Relaxed structures from a DFT study of Ru substituting for Al at the coincidence interface of RuAl(110) with Ti-terminated TiN(111)

They can include metastable forms and reference structures, such as a clean host or a free molecule. Learned potentials proposed many of the starting structures, and made any amorphous part.

A periodic cell (Al77N63Ru79Ti84), relaxed in r2SCAN with the first 68 atoms held:
303
Lattice="-2.9827 8.4365 0 -17.8964 -4.2182 0 0.049 0.2962 22.4024" pbc="T T T"
N -12.57 -0.913 18.349
N -15.535 -0.338 18.343
N -14.607 4.693 18.337
N -14.542 -3.151 18.364
N -17.485 -2.55 18.403
N -9.612 -1.518 18.416
N -18.515 0.248 18.357
N -7.617 0.705 18.439
N -10.617 1.309 18.4
N -13.598 1.882 18.378
N -16.556 2.457 18.387
N -19.497 3.048 18.406
N -8.658 3.514 18.415
N -11.647 4.104 18.364
N -3.623 5.074 18.389
N -6.622 5.694 18.447
N -4.571 7.875 18.431
N -4.587 0.071 18.464
N -2.596 2.283 18.455
N -5.631 2.909 18.454
N -9.627 6.313 18.472
Ti -12.896 -2.577 19.523
Ti -15.791 -1.997 19.533
Ti -11.995 2.434 19.497
Ti -0.883 2.808 19.515
Ti -14.958 3.036 19.514
Ti -12.997 5.222 19.54
Ti -4.922 6.165 19.546
Ti -7.98 -0.923 19.558
Ti -10.929 -0.317 19.562
Ti -13.887 0.222 19.587
Ti -2.849 0.608 19.623
Ti -16.855 0.752 19.596
Ti -5.904 1.201 19.615
Ti -8.972 1.828 19.593
Ti -3.946 3.429 19.582
Ti -17.883 3.623 19.553
Ti -7.011 4.033 19.61
Ti -10.038 4.619 19.611
Ti -1.94 5.539 19.564
Ti -7.95 6.827 19.589
Ti -2.895 8.449 19.572
Ru -15.34 4.634 21.64
Ru -18.453 4.808 21.649
Ru -12.335 0.42 21.672
Ru -9.36 0.365 21.673
Ru -15.378 0.53 21.69
Ru -18.414 0.641 21.697
Ru -0.652 0.641 21.748
Ru -12.19 4.625 21.726
Ru -3.452 4.836 21.716
Ru -6.486 0.363 21.788
Ru -9.165 4.659 21.817
Ru -6.302 4.822 21.774
Al -10.859 -1.746 21.929
Al -13.932 -1.593 21.899
Al -17.003 -1.483 21.92
Ru -3.638 0.549 21.852
Al -13.752 2.548 21.922
Al -10.732 2.527 21.921
Al -16.845 2.63 21.941
Al -7.798 2.546 21.99
Al -4.996 2.647 22.024
Al -2.088 2.718 21.974
Al -19.919 2.755 21.967
Al -10.791 6.669 22.092
Al -4.99 6.977 22.1
Al -7.888 6.814 22.215
Al -16.955 -3.952 1.532
Ru -15.446 -1.881 1.534
Ru -12.424 -1.935 1.527
Al -16.933 0.246 1.507
Al -13.906 0.188 1.494
Al -10.908 0.158 1.511
Ru -15.397 2.307 1.541
Al -16.916 4.435 1.487
Al -13.887 4.381 1.504
Al -2.031 4.484 1.542
Ru -9.429 -1.959 1.603
Ru -18.443 -1.84 1.586
Al -7.959 0.176 1.604
Al -2.044 0.27 1.624
Ru -12.383 2.274 1.556
Ru -9.414 2.281 1.6
Ru -6.463 2.313 1.645
Ru -18.426 2.361 1.559
Ru -3.511 2.356 1.633
Al -10.886 4.367 1.599
Al -4.968 4.453 1.623
Ru -3.509 6.6 1.639
Al -5.016 0.22 1.677
Al -7.901 4.407 1.663
Ru -9.441 6.495 1.736
Ru -6.46 6.568 1.74
Al -13.922 -1.901 3.648
Ru -18.419 0.224 3.644
Ru -15.42 0.213 3.608
Ru -12.417 0.197 3.621
Ru -18.404 4.44 3.628
Ru -15.412 4.42 3.615
Al -16.919 -1.888 3.677
Al -10.935 -1.912 3.687
Ru -9.444 0.194 3.68
Ru -6.476 0.207 3.747
Ru -0.507 0.232 3.695
Al -19.893 2.336 3.721
Al -16.917 2.323 3.658
Al -13.914 2.308 3.659
Al -10.924 2.308 3.709
Al -2.007 2.332 3.742
Ru -12.428 4.409 3.664
Ru -9.44 4.417 3.733
Ru -3.487 4.446 3.709
Ru -3.492 0.226 3.753
Al -7.954 2.315 3.764
Al -4.98 2.328 3.78
Ru -6.457 4.435 3.755
Al -10.956 6.527 3.783
Al -7.957 6.541 3.838
Al -4.963 6.552 3.81
Al -16.919 0.199 5.7
Al -13.925 0.21 5.679
Al -10.931 0.229 5.741
Al -16.912 4.42 5.72
Al -13.927 4.434 5.747
Ru -18.388 -1.922 5.821
Ru -15.411 -1.912 5.76
Ru -12.422 -1.902 5.776
Al -7.968 0.226 5.829
Al -1.979 0.202 5.836
Ru -18.399 2.298 5.802
Ru -15.43 2.323 5.759
Ru -12.443 2.346 5.787
Al -19.869 4.414 5.775
Al -10.957 4.446 5.804
Al -1.989 4.409 5.79
Ru -9.46 -1.89 5.85
Al -4.977 0.219 5.867
Ru -9.455 2.345 5.852
Ru -6.473 2.333 5.895
Ru -3.479 2.31 5.88
Al -7.975 4.445 5.861
Al -4.968 4.427 5.854
Ru -6.462 6.541 5.907
Ru -3.463 6.522 5.868
Ru -9.465 6.557 5.899
Al -13.886 -1.907 7.823
Ru -15.435 0.165 7.773
Ru -12.447 0.252 7.788
Al -13.993 2.326 7.847
Al -16.851 -1.975 7.896
Al -10.938 -1.849 7.924
Ru -18.372 0.139 7.875
Ru -0.45 0.147 7.928
Ru -9.46 0.286 7.922
Al -16.913 2.285 7.882
Al -11.006 2.385 7.908
Ru -18.349 4.387 7.883
Ru -15.401 4.435 7.857
Ru -3.454 0.192 7.979
Ru -6.475 0.257 7.983
Al -19.842 2.261 7.972
Al -4.966 2.32 8.023
Al -1.945 2.258 7.98
Al -7.998 2.385 8.011
Ru -6.49 4.447 7.973
Ru -3.454 4.387 7.951
Ru -12.51 4.467 7.956
Ru -9.526 4.483 7.968
Al -4.947 6.503 8.005
Al -10.976 6.599 7.999
Al -7.981 6.563 8.02
Al -13.968 0.238 9.691
Al -16.847 0.03 9.827
Al -11.043 0.386 9.815
Al -19.734 4.316 9.939
Al -1.91 4.288 9.949
Al -16.795 4.376 9.9
Al -1.852 0.087 9.994
Al -4.919 0.208 10.017
Al -7.961 0.397 9.995
Al -4.98 4.428 9.969
Al -8.094 4.509 9.991
Al -11.142 4.551 10.025
Ru -15.17 -1.963 10.075
Ru -12.369 -1.735 10.103
Ru -15.529 2.196 10.113
Ru -12.687 2.379 10.085
Ru -14.062 4.532 10.137
Ru -18.2 -2.052 10.172
Ru -9.485 -1.67 10.221
Ru -18.361 2.197 10.202
Ru -9.67 2.439 10.192
Ru -3.412 6.405 10.216
Ru -6.458 6.517 10.224
Ru -9.506 6.642 10.239
Ru -3.382 2.242 10.264
Ru -6.489 2.439 10.276
Ti -12.954 -2.585 12.304
Ti -16.004 -1.986 12.291
Ti -7.933 -1.079 12.345
Ti -10.871 -0.464 12.341
Ti -13.887 0.233 12.318
Ti -11.783 2.426 12.302
Ti -1.042 2.827 12.345
Ti -14.814 3.042 12.287
Ti -17.9 3.632 12.338
Ti -12.91 5.203 12.313
Ti -1.999 5.738 12.349
Ti -4.982 6.304 12.32
Ti -7.951 6.831 12.327
Ti -3.062 0.616 12.381
Ti -16.909 0.9 12.367
Ti -5.959 1.192 12.39
Ti -8.841 1.828 12.373
Ti -3.952 3.43 12.361
Ti -6.881 4.018 12.398
Ti -9.85 4.621 12.426
Ti -3.06 8.468 12.397
N -12.212 0.742 13.437
N -16.262 -3.659 13.46
N -11.241 -2.088 13.47
N -14.271 -1.447 13.45
N -17.266 -0.816 13.483
N -9.243 0.131 13.497
N -1.37 1.17 13.512
N -15.212 1.36 13.461
N -4.313 1.768 13.549
N -18.213 1.984 13.526
N -13.18 3.541 13.492
N -2.339 4.011 13.507
N -16.206 4.147 13.451
N -5.281 4.597 13.525
N -8.239 5.172 13.536
N -11.217 5.746 13.521
N -6.285 -0.472 13.563
N -7.231 2.36 13.575
N -10.189 2.95 13.551
N -3.323 6.808 13.558
N -6.302 7.392 13.571
Ti -14.587 -3.132 14.646
Ti -17.564 -2.52 14.686
Ti -9.573 -1.55 14.698
Ti -12.575 -0.932 14.665
Ti -15.571 -0.319 14.667
Ti -18.568 0.304 14.701
Ti -7.614 0.673 14.74
Ti -10.57 1.271 14.689
Ti -13.547 1.861 14.659
Ti -2.643 2.298 14.721
Ti -16.53 2.495 14.675
Ti -19.525 3.117 14.707
Ti -11.562 4.092 14.726
Ti -14.572 4.7 14.682
Ti -3.64 5.133 14.716
Ti -6.617 5.709 14.724
Ti -9.572 6.296 14.731
Ti -4.632 7.932 14.748
Ti -4.64 0.085 14.77
Ti -5.607 2.892 14.757
Ti -8.572 3.496 14.763
N -12.909 -2.603 15.909
N -15.884 -2.003 15.921
N -10.921 -0.393 15.931
N -13.902 0.207 15.909
N -16.879 0.809 15.926
N -11.912 2.412 15.931
N -14.894 3.011 15.915
N -17.873 3.626 15.931
N -12.909 5.234 15.936
N -7.934 -0.992 15.978
N -2.971 0.624 15.993
N -5.949 1.224 16.006
N -8.928 1.818 15.977
N -0.976 2.824 15.954
N -3.964 3.431 15.982
N -6.943 4.042 15.999
N -9.925 4.64 15.98
N -1.971 5.638 15.957
N -4.957 6.249 15.987
N -7.934 6.849 16.006
N -2.965 8.453 15.96
Ti -14.212 -1.465 17.143
Ti -13.265 3.557 17.148
Ti -11.241 -2.057 17.169
Ti -17.206 -0.876 17.167
Ti -6.282 -0.45 17.24
Ti -9.28 0.164 17.214
Ti -12.261 0.759 17.18
Ti -1.291 1.14 17.228
Ti -15.223 1.346 17.19
Ti -18.197 1.922 17.197
Ti -7.27 2.355 17.24
Ti -10.272 2.961 17.19
Ti -2.313 3.941 17.208
Ti -16.231 4.162 17.154
Ti -5.304 4.565 17.237
Ti -19.194 4.759 17.192
Ti -11.269 5.78 17.222
Ti -3.269 6.755 17.213
Ti -6.266 7.377 17.246
Ti -4.267 1.754 17.271
Ti -8.295 5.192 17.259

A periodic cell (Al77N63Ru79Ti84), relaxed in r2SCAN with the first 68 atoms held:
303
Lattice="-2.9827 8.4365 0 -17.8964 -4.2182 0 0.049 0.2962 22.4024" pbc="T T T"
N -12.57 -0.913 18.349
N -15.535 -0.338 18.343
N -14.607 4.693 18.337
N -14.542 -3.151 18.364
N -17.485 -2.55 18.403
N -9.612 -1.518 18.416
N -18.515 0.248 18.357
N -7.617 0.705 18.439
N -10.617 1.309 18.4
N -13.598 1.882 18.378
N -16.556 2.457 18.387
N -19.497 3.048 18.406
N -8.658 3.514 18.415
N -11.647 4.104 18.364
N -3.623 5.074 18.389
N -6.622 5.694 18.447
N -4.571 7.875 18.431
N -4.587 0.071 18.464
N -2.596 2.283 18.455
N -5.631 2.909 18.454
N -9.627 6.313 18.472
Ti -12.896 -2.577 19.523
Ti -15.791 -1.997 19.533
Ti -11.995 2.434 19.497
Ti -0.883 2.808 19.515
Ti -14.958 3.036 19.514
Ti -12.997 5.222 19.54
Ti -4.922 6.165 19.546
Ti -7.98 -0.923 19.558
Ti -10.929 -0.317 19.562
Ti -13.887 0.222 19.587
Ti -2.849 0.608 19.623
Ti -16.855 0.752 19.596
Ti -5.904 1.201 19.615
Ti -8.972 1.828 19.593
Ti -3.946 3.429 19.582
Ti -17.883 3.623 19.553
Ti -7.011 4.033 19.61
Ti -10.038 4.619 19.611
Ti -1.94 5.539 19.564
Ti -7.95 6.827 19.589
Ti -2.895 8.449 19.572
Ru -15.34 4.634 21.64
Ru -18.453 4.808 21.649
Ru -12.335 0.42 21.672
Ru -9.36 0.365 21.673
Ru -15.378 0.53 21.69
Ru -18.414 0.641 21.697
Ru -0.652 0.641 21.748
Ru -12.19 4.625 21.726
Ru -3.452 4.836 21.716
Ru -6.486 0.363 21.788
Ru -9.165 4.659 21.817
Ru -6.302 4.822 21.774
Al -10.859 -1.746 21.929
Al -13.932 -1.593 21.899
Al -17.003 -1.483 21.92
Ru -3.638 0.549 21.852
Al -13.752 2.548 21.922
Al -10.732 2.527 21.921
Al -16.845 2.63 21.941
Al -7.798 2.546 21.99
Al -4.996 2.647 22.024
Al -2.088 2.718 21.974
Al -19.919 2.755 21.967
Al -10.791 6.669 22.092
Al -4.99 6.977 22.1
Al -7.888 6.814 22.215
Al -16.952 -3.943 1.534
Ru -15.443 -1.869 1.534
Ru -12.42 -1.927 1.526
Al -13.901 0.196 1.489
Al -10.903 0.164 1.51
Al -16.933 0.255 1.506
Ru -15.393 2.318 1.539
Al -16.915 4.443 1.488
Al -13.883 4.389 1.504
Al -2.029 4.493 1.543
Ru -9.424 -1.952 1.602
Ru -18.44 -1.83 1.587
Al -7.951 0.184 1.604
Al -2.041 0.277 1.626
Ru -12.379 2.281 1.555
Ru -9.41 2.287 1.601
Ru -6.458 2.321 1.647
Ru -18.423 2.373 1.558
Ru -3.506 2.365 1.633
Al -10.878 4.374 1.599
Al -4.962 4.463 1.623
Ru -3.505 6.61 1.637
Al -5.008 0.228 1.682
Al -7.896 4.414 1.664
Ru -9.436 6.504 1.736
Ru -6.457 6.575 1.74
Al -13.914 -1.888 3.644
Ru -18.413 0.242 3.642
Ru -15.411 0.225 3.599
Ru -12.409 0.212 3.615
Ru -15.404 4.435 3.616
Ru -18.397 4.454 3.633
Al -16.913 -1.873 3.681
Al -10.927 -1.897 3.683
Ru -9.433 0.211 3.677
Ru -0.502 0.249 3.697
Al -16.908 2.339 3.654
Al -13.905 2.324 3.655
Al -10.915 2.323 3.708
Al -2.001 2.349 3.746
Al -19.889 2.355 3.721
Ru -12.418 4.423 3.664
Ru -9.429 4.43 3.737
Ru -3.479 4.462 3.71
Ru -6.467 0.22 3.751
Ru -3.484 0.244 3.76
Al -7.942 2.33 3.766
Al -4.97 2.343 3.784
Ru -6.446 4.448 3.755
Al -10.945 6.541 3.782
Al -7.945 6.556 3.841
Al -4.958 6.57 3.81
Al -16.899 0.224 5.688
Al -13.916 0.232 5.676
Al -10.917 0.248 5.737
Al -16.894 4.445 5.729
Al -13.917 4.459 5.746
Ru -18.379 -1.884 5.829
Ru -15.394 -1.89 5.758
Ru -12.412 -1.869 5.765
Ru -9.447 -1.859 5.84
Al -7.954 0.249 5.834
Al -1.966 0.227 5.842
Ru -18.387 2.32 5.797
Ru -15.413 2.341 5.752
Ru -12.43 2.357 5.779
Al -19.869 4.442 5.777
Al -1.984 4.438 5.795
Al -10.947 4.465 5.807
Al -4.964 0.242 5.872
Ru -3.469 2.344 5.894
Ru -9.442 2.366 5.851
Ru -6.458 2.353 5.9
Al -4.958 4.449 5.858
Al -7.949 4.465 5.862
Ru -3.459 6.54 5.872
Ru -9.452 6.577 5.902
Ru -6.449 6.565 5.914
Al -13.87 -1.873 7.834
Ru -15.419 0.211 7.769
Ru -12.429 0.285 7.782
Al -13.971 2.369 7.845
Al -16.839 -1.929 7.881
Al -10.93 -1.829 7.914
Ru -18.377 0.186 7.882
Ru -0.44 0.189 7.948
Ru -9.456 0.304 7.919
Al -19.842 2.308 7.948
Al -16.896 2.333 7.861
Al -10.985 2.412 7.916
Ru -18.349 4.427 7.88
Ru -15.401 4.468 7.861
Ru -12.456 4.498 7.912
Ru -3.444 0.222 7.991
Ru -6.46 0.277 7.992
Al -4.943 2.344 8.029
Al -1.928 2.293 7.982
Al -7.976 2.399 8.014
Ru -3.404 4.415 8.005
Ru -9.483 4.505 7.957
Ru -6.452 4.467 7.984
Al -4.927 6.534 8.006
Al -10.963 6.622 8.005
Al -7.958 6.586 8.023
Al -13.938 0.266 9.695
Al -16.84 0.09 9.806
Al -11.026 0.414 9.831
Al -19.714 4.365 9.948
Al -16.812 4.461 9.889
Al -14.025 4.533 9.923
Al -1.857 0.136 9.999
Al -4.904 0.224 10.025
Al -7.968 0.388 9.995
Al -11.094 4.547 9.992
Al -8.067 4.528 9.987
Al -4.939 4.451 9.998
Ru -18.18 -2.005 10.141
Ru -15.208 -1.898 10.059
Ru -12.355 -1.719 10.133
Ru -18.344 2.266 10.112
Ru -15.548 2.256 10.131
Ru -12.668 2.418 10.097
Ru -9.478 -1.725 10.245
Ru -9.625 2.456 10.192
Ru -1.826 4.366 10.155
Ru -6.436 6.536 10.226
Ru -3.401 6.469 10.186
Ru -9.487 6.651 10.24
Ru -3.33 2.276 10.252
Ru -6.455 2.446 10.28
Ti -12.953 -2.585 12.302
Ti -16.022 -1.998 12.288
Ti -13.891 0.22 12.321
Ti -11.802 2.433 12.304
Ti -1.086 2.828 12.324
Ti -14.829 3.017 12.295
Ti -17.9 3.622 12.313
Ti -12.867 5.223 12.323
Ti -1.995 5.675 12.328
Ti -4.976 6.301 12.317
Ti -7.953 6.829 12.325
Ti -7.931 -1.067 12.35
Ti -10.882 -0.465 12.357
Ti -3.074 0.607 12.387
Ti -16.932 0.868 12.359
Ti -5.97 1.184 12.393
Ti -8.847 1.823 12.38
Ti -3.972 3.418 12.391
Ti -6.877 4.011 12.395
Ti -9.843 4.617 12.42
Ti -3.071 8.459 12.391
N -14.276 -1.458 13.447
N -12.216 0.737 13.44
N -11.241 -2.091 13.477
N -17.277 -0.831 13.475
N -9.248 0.129 13.502
N -1.383 1.159 13.508
N -15.223 1.352 13.455
N -18.221 1.971 13.507
N -10.193 2.947 13.55
N -13.184 3.536 13.496
N -2.347 3.993 13.534
N -16.216 4.139 13.452
N -5.284 4.593 13.533
N -19.249 4.761 13.452
N -8.24 5.167 13.534
N -11.222 5.742 13.515
N -3.328 6.796 13.547
N -6.288 -0.477 13.569
N -4.322 1.757 13.555
N -7.237 2.358 13.576
N -6.304 7.386 13.573
Ti -14.596 -3.143 14.637
Ti -17.573 -2.529 14.677
Ti -9.578 -1.551 14.701
Ti -12.578 -0.936 14.674
Ti -15.577 -0.327 14.666
Ti -18.572 0.29 14.7
Ti -7.62 0.67 14.746
Ti -10.575 1.271 14.692
Ti -13.547 1.858 14.652
Ti -2.647 2.281 14.734
Ti -16.539 2.483 14.664
Ti -19.531 3.1 14.688
Ti -11.568 4.088 14.724
Ti -14.572 4.693 14.671
Ti -3.652 5.135 14.73
Ti -6.616 5.702 14.722
Ti -9.578 6.292 14.732
Ti -4.635 7.926 14.748
Ti -4.648 0.079 14.775
Ti -5.612 2.886 14.763
Ti -8.576 3.494 14.766
N -12.911 -2.61 15.905
N -15.888 -2.009 15.918
N -10.925 -0.394 15.934
N -13.907 0.203 15.906
N -16.883 0.803 15.923
N -11.916 2.411 15.932
N -14.9 3.009 15.911
N -17.878 3.619 15.925
N -12.913 5.231 15.935
N -7.936 -0.994 15.981
N -2.973 0.618 15.996
N -5.952 1.221 16.009
N -8.931 1.817 15.978
N -0.979 2.816 15.956
N -3.966 3.426 15.986
N -6.946 4.039 16
N -9.928 4.639 15.981
N -1.972 5.634 15.955
N -4.96 6.245 15.988
N -7.938 6.844 16.006
N -2.966 8.446 15.956
Ti -14.214 -1.467 17.144
Ti -13.268 3.556 17.148
Ti -11.242 -2.059 17.171
Ti -17.207 -0.877 17.166
Ti -6.283 -0.451 17.241
Ti -9.283 0.163 17.215
Ti -12.263 0.757 17.181
Ti -1.291 1.139 17.23
Ti -15.224 1.344 17.187
Ti -18.198 1.921 17.194
Ti -7.272 2.354 17.241
Ti -10.274 2.961 17.191
Ti -2.314 3.941 17.208
Ti -16.232 4.161 17.153
Ti -5.305 4.563 17.239
Ti -19.195 4.757 17.19
Ti -11.269 5.779 17.223
Ti -3.268 6.754 17.214
Ti -6.264 7.375 17.242
Ti -4.269 1.753 17.274
Ti -8.298 5.192 17.26

A periodic cell (Al77N63Ru79Ti84), relaxed in r2SCAN with the first 68 atoms held:
303
Lattice="-2.9827 8.4365 0 -17.8964 -4.2182 0 0.049 0.2962 22.4024" pbc="T T T"
N -12.57 -0.913 18.349
N -15.535 -0.338 18.343
N -14.607 4.693 18.337
N -14.542 -3.151 18.364
N -17.485 -2.55 18.403
N -9.612 -1.518 18.416
N -18.515 0.248 18.357
N -7.617 0.705 18.439
N -10.617 1.309 18.4
N -13.598 1.882 18.378
N -16.556 2.457 18.387
N -19.497 3.048 18.406
N -8.658 3.514 18.415
N -11.647 4.104 18.364
N -3.623 5.074 18.389
N -6.622 5.694 18.447
N -4.571 7.875 18.431
N -4.587 0.071 18.464
N -2.596 2.283 18.455
N -5.631 2.909 18.454
N -9.627 6.313 18.472
Ti -12.896 -2.577 19.523
Ti -15.791 -1.997 19.533
Ti -11.995 2.434 19.497
Ti -0.883 2.808 19.515
Ti -14.958 3.036 19.514
Ti -12.997 5.222 19.54
Ti -4.922 6.165 19.546
Ti -7.98 -0.923 19.558
Ti -10.929 -0.317 19.562
Ti -13.887 0.222 19.587
Ti -2.849 0.608 19.623
Ti -16.855 0.752 19.596
Ti -5.904 1.201 19.615
Ti -8.972 1.828 19.593
Ti -3.946 3.429 19.582
Ti -17.883 3.623 19.553
Ti -7.011 4.033 19.61
Ti -10.038 4.619 19.611
Ti -1.94 5.539 19.564
Ti -7.95 6.827 19.589
Ti -2.895 8.449 19.572
Ru -15.34 4.634 21.64
Ru -18.453 4.808 21.649
Ru -12.335 0.42 21.672
Ru -9.36 0.365 21.673
Ru -15.378 0.53 21.69
Ru -18.414 0.641 21.697
Ru -0.652 0.641 21.748
Ru -12.19 4.625 21.726
Ru -3.452 4.836 21.716
Ru -6.486 0.363 21.788
Ru -9.165 4.659 21.817
Ru -6.302 4.822 21.774
Al -10.859 -1.746 21.929
Al -13.932 -1.593 21.899
Al -17.003 -1.483 21.92
Ru -3.638 0.549 21.852
Al -13.752 2.548 21.922
Al -10.732 2.527 21.921
Al -16.845 2.63 21.941
Al -7.798 2.546 21.99
Al -4.996 2.647 22.024
Al -2.088 2.718 21.974
Al -19.919 2.755 21.967
Al -10.791 6.669 22.092
Al -4.99 6.977 22.1
Al -7.888 6.814 22.215
Al -16.959 -3.958 1.534
Ru -15.451 -1.886 1.533
Ru -12.427 -1.941 1.524
Al -16.938 0.241 1.507
Al -13.915 0.182 1.489
Al -10.909 0.151 1.508
Ru -15.401 2.303 1.541
Al -16.921 4.429 1.488
Al -13.891 4.375 1.504
Al -2.035 4.479 1.544
Ru -9.43 -1.969 1.6
Ru -18.447 -1.846 1.589
Al -7.958 0.169 1.601
Al -2.049 0.264 1.624
Ru -12.387 2.265 1.555
Ru -9.417 2.273 1.6
Ru -6.466 2.307 1.646
Ru -3.514 2.35 1.635
Ru -18.429 2.356 1.561
Al -10.886 4.361 1.599
Al -4.972 4.447 1.627
Ru -3.512 6.594 1.64
Al -5.02 0.213 1.678
Al -7.906 4.401 1.666
Ru -9.442 6.488 1.733
Ru -6.462 6.562 1.74
Al -13.932 -1.916 3.642
Ru -18.425 0.213 3.647
Ru -15.429 0.197 3.607
Ru -12.428 0.184 3.606
Ru -18.411 4.427 3.632
Ru -15.42 4.406 3.617
Al -16.926 -1.902 3.681
Al -10.944 -1.925 3.677
Ru -9.445 0.182 3.67
Ru -6.481 0.195 3.747
Ru -0.517 0.22 3.697
Al -19.9 2.325 3.724
Al -16.923 2.31 3.66
Al -13.923 2.297 3.657
Al -10.929 2.295 3.708
Al -2.017 2.32 3.745
Ru -12.433 4.396 3.665
Ru -9.446 4.401 3.737
Ru -3.493 4.435 3.713
Ru -3.499 0.214 3.755
Al -7.958 2.302 3.768
Al -4.986 2.315 3.785
Ru -6.462 4.419 3.759
Al -10.955 6.511 3.778
Al -7.961 6.525 3.839
Al -4.972 6.538 3.814
Al -16.929 0.179 5.708
Al -13.935 0.194 5.677
Al -10.953 0.205 5.714
Al -16.916 4.403 5.731
Al -13.939 4.419 5.746
Ru -18.402 -1.938 5.825
Ru -15.417 -1.929 5.761
Ru -12.439 -1.913 5.757
Ru -9.468 -1.891 5.829
Al -7.968 0.208 5.832
Al -1.997 0.184 5.843
Ru -18.406 2.284 5.806
Ru -15.439 2.297 5.76
Ru -12.455 2.32 5.777
Al -19.884 4.4 5.774
Al -10.964 4.426 5.81
Al -1.998 4.394 5.796
Al -4.983 0.199 5.871
Ru -9.466 2.315 5.856
Ru -6.479 2.302 5.91
Ru -3.491 2.293 5.887
Al -7.981 4.424 5.86
Al -4.978 4.407 5.857
Ru -9.469 6.546 5.903
Ru -6.471 6.52 5.913
Ru -3.474 6.506 5.872
Al -13.889 -1.927 7.834
Ru -15.434 0.155 7.778
Ru -12.443 0.232 7.777
Al -13.994 2.315 7.846
Al -16.866 -1.981 7.895
Al -10.961 -1.892 7.882
Ru -18.385 0.125 7.883
Ru -0.471 0.131 7.929
Ru -9.471 0.249 7.911
Al -16.926 2.269 7.894
Al -11.016 2.366 7.904
Ru -18.382 4.371 7.881
Ru -15.435 4.412 7.862
Ru -12.492 4.446 7.909
Ru -6.526 0.227 8.043
Ru -3.484 0.173 7.994
Al -19.861 2.242 7.973
Al -1.962 2.24 7.986
Al -8.013 2.349 8.01
Al -4.984 2.293 8.03
Ru -6.495 4.419 7.982
Ru -3.471 4.366 7.957
Ru -9.513 4.452 7.976
Al -7.992 6.54 8.019
Al -4.963 6.485 8.009
Al -10.988 6.558 7.978
Al -13.951 0.2 9.696
Al -16.853 0.033 9.829
Al -11.033 0.364 9.818
Al -19.753 4.301 9.942
Al -16.841 4.368 9.891
Al -14.052 4.45 9.923
Al -1.862 0.07 9.995
Al -4.955 0.18 10.046
Al -1.933 4.268 9.954
Al -5.005 4.4 9.979
Al -11.137 4.49 9.993
Al -8.079 4.47 9.997
Ru -15.207 -1.972 10.066
Ru -12.342 -1.776 10.121
Ru -9.519 -1.803 10.149
Ru -15.537 2.193 10.145
Ru -12.673 2.349 10.087
Ru -9.661 2.415 10.15
Ru -18.217 -2.061 10.174
Ru -8.076 0.288 10.162
Ru -18.389 2.182 10.203
Ru -3.431 6.384 10.218
Ru -6.475 6.499 10.226
Ru -9.517 6.584 10.213
Ru -3.414 2.222 10.27
Ru -6.546 2.38 10.262
Ti -12.949 -2.579 12.293
Ti -16.004 -1.988 12.292
Ti -7.912 -1.011 12.339
Ti -13.886 0.231 12.321
Ti -11.783 2.441 12.292
Ti -1.036 2.832 12.347
Ti -14.828 3.023 12.306
Ti -17.894 3.631 12.335
Ti -12.852 5.235 12.31
Ti -1.999 5.738 12.348
Ti -4.98 6.308 12.318
Ti -7.946 6.83 12.329
Ti -10.874 -0.442 12.36
Ti -3.056 0.618 12.38
Ti -16.911 0.899 12.37
Ti -5.932 1.221 12.415
Ti -8.798 1.827 12.354
Ti -3.95 3.443 12.369
Ti -6.867 4.031 12.405
Ti -9.846 4.63 12.402
Ti -3.06 8.469 12.4
N -14.265 -1.448 13.449
N -12.203 0.748 13.437
N -16.258 -3.66 13.461
N -11.23 -2.082 13.467
N -17.262 -0.814 13.485
N -9.228 0.145 13.502
N -1.367 1.174 13.514
N -15.209 1.364 13.469
N -18.213 1.985 13.528
N -10.186 2.959 13.538
N -13.174 3.544 13.488
N -2.333 4.012 13.511
N -16.205 4.151 13.457
N -5.275 4.604 13.533
N -8.238 5.176 13.534
N -11.222 5.752 13.498
N -6.28 -0.46 13.555
N -4.297 1.775 13.56
N -7.226 2.37 13.582
N -3.321 6.811 13.559
N -6.303 7.397 13.572
Ti -14.584 -3.131 14.642
Ti -17.561 -2.518 14.688
Ti -9.571 -1.545 14.699
Ti -12.567 -0.928 14.669
Ti -15.569 -0.319 14.668
Ti -18.565 0.306 14.704
Ti -7.609 0.679 14.745
Ti -10.562 1.283 14.689
Ti -13.535 1.864 14.651
Ti -2.642 2.3 14.724
Ti -16.528 2.495 14.679
Ti -19.523 3.118 14.708
Ti -11.563 4.1 14.714
Ti -14.566 4.706 14.666
Ti -3.637 5.136 14.718
Ti -6.613 5.713 14.726
Ti -9.582 6.3 14.719
Ti -4.63 7.934 14.749
Ti -4.639 0.087 14.774
Ti -5.604 2.899 14.766
Ti -8.568 3.499 14.757
N -12.903 -2.603 15.906
N -15.881 -2.002 15.922
N -10.917 -0.387 15.931
N -13.899 0.209 15.907
N -16.877 0.809 15.928
N -11.908 2.417 15.929
N -14.89 3.016 15.912
N -17.872 3.627 15.931
N -12.906 5.237 15.932
N -7.932 -0.988 15.978
N -2.97 0.625 15.994
N -5.946 1.228 16.011
N -8.927 1.826 15.977
N -0.974 2.825 15.956
N -3.96 3.434 15.986
N -6.943 4.045 16.001
N -9.926 4.645 15.976
N -1.968 5.64 15.959
N -4.956 6.252 15.989
N -7.936 6.851 16.004
N -2.963 8.453 15.96
Ti -14.211 -1.464 17.143
Ti -13.264 3.558 17.145
Ti -11.239 -2.057 17.167
Ti -17.204 -0.875 17.169
Ti -6.281 -0.45 17.241
Ti -9.281 0.166 17.213
Ti -12.258 0.76 17.18
Ti -1.289 1.141 17.229
Ti -15.22 1.346 17.19
Ti -18.196 1.923 17.198
Ti -7.271 2.357 17.242
Ti -10.273 2.964 17.191
Ti -2.311 3.942 17.209
Ti -16.229 4.163 17.155
Ti -5.304 4.566 17.238
Ti -19.193 4.76 17.194
Ti -11.267 5.782 17.224
Ti -3.269 6.755 17.214
Ti -6.264 7.379 17.248
Ti -4.266 1.755 17.273
Ti -8.296 5.195 17.256
